Relaxed surfaces of PbO2 (I41/amd)

Miller indices refer to the conventional cell with roughly a = 4.2 Å, c = 10.7 Å. A slab's termination, or an adsorbate's site, needn't be the most stable one. Unless it was free, the lattice is the bulk crystal's, which may come from another functional.

A (213) slab (28 O and 14 Pb atoms), relaxed in r2SCAN with the first 16 atoms held:
42
Lattice="6.1465 0 0 1.4551 9.3446 0 0 0 25.8863" pbc="T T F"
O 5.133 3.986 10.91
O 2.958 2.411 10.973
O 2.059 5.422 11.328
Pb 1.781 0.68 11.569
Pb 4.854 2.115 11.987
O 6.031 6.718 12.227
O 3.678 0.384 12.583
O 2.958 8.153 12.645
O 0.604 1.82 13.001
Pb 1.781 6.422 13.241
Pb 4.854 7.858 13.659
O 4.576 3.116 13.899
O 1.503 4.552 14.318
O 3.678 6.127 14.255
O 6.751 7.563 14.673
Pb 6.473 2.821 14.913
O 2.948 8.24 7.198
O 4.545 0.193 7.571
O 0.928 3.302 7.656
O 6.221 2.489 8.045
Pb 4.708 8.01 8.261
Pb 1.647 9.247 8.589
O 1.409 4.421 8.821
O 4.458 5.901 9.097
O 6.607 7.494 9.234
O 3.525 9.014 9.726
Pb 3.237 4.313 9.955
Pb 6.286 5.71 10.322
O 6.036 0.989 10.523
Pb 3.404 4.311 15.389
O 4.565 8.791 15.532
O 0.138 0.881 15.885
O 2.146 2.674 16.152
O 5.285 3.857 16.364
Pb 6.465 8.574 16.641
Pb 2.028 0.632 16.889
O 3.282 5.405 17.323
O 6.371 6.666 17.721
O 2.173 8.57 17.865
O 3.778 0.426 17.975
Pb 5.187 4.85 18.274
Pb 2.133 6.614 18.805

A (118) slab (36 O and 18 Pb atoms), relaxed in r2SCAN with the first 20 atoms held:
54
Lattice="5.9812 0 0 2.9906 13.1125 0 0 0 25.1166" pbc="T T F"
O 1.495 0.095 10.558
O 5.981 8.437 10.884
Pb 4.486 6.862 11.027
O 5.981 5.287 11.171
O 4.486 0.516 11.497
Pb 2.991 12.054 11.64
O 7.477 10.479 11.783
O 2.991 5.708 12.109
Pb 1.495 4.134 12.252
O 2.991 2.559 12.395
O 4.486 10.9 12.721
Pb 5.981 9.326 12.864
O 4.486 7.751 13.008
O 5.981 2.98 13.334
Pb 4.486 1.405 13.477
O 2.991 12.943 13.62
O 7.477 8.172 13.946
Pb 2.991 6.597 14.089
O 1.495 5.023 14.232
O 2.991 0.252 14.558
O 5.708 3.271 7.252
O 3.43 13.069 7.375
O 7.846 8.725 7.801
O 1.401 5.325 7.878
Pb 5.154 1.454 7.99
Pb 2.563 6.888 8.38
O 3.224 0.735 8.48
O 6.029 10.621 8.475
Pb 4.717 12.117 8.696
O 4.456 6.053 8.971
Pb 5.955 4.385 9.116
Pb 7.45 9.628 9.737
O 3.035 11.136 9.693
O 4.831 2.621 9.769
O 1.651 3.366 10.198
O 2.763 7.874 10.249
Pb 2.973 1.699 10.455
Pb 4.504 11.761 14.661
O 4.713 5.585 14.867
O 5.826 10.093 14.919
O 2.646 10.838 15.348
O 4.442 2.323 15.423
Pb 6.008 3.832 15.38
Pb 7.503 9.074 16.001
O 3.02 7.406 16.146
Pb 2.759 1.343 16.42
O 1.448 2.839 16.641
O 4.252 12.725 16.636
Pb 4.914 6.571 16.737
Pb 8.304 12.005 17.127
O 6.076 8.135 17.239
O 5.612 4.735 17.316
O 4.046 0.391 17.742
O 7.749 10.188 17.864
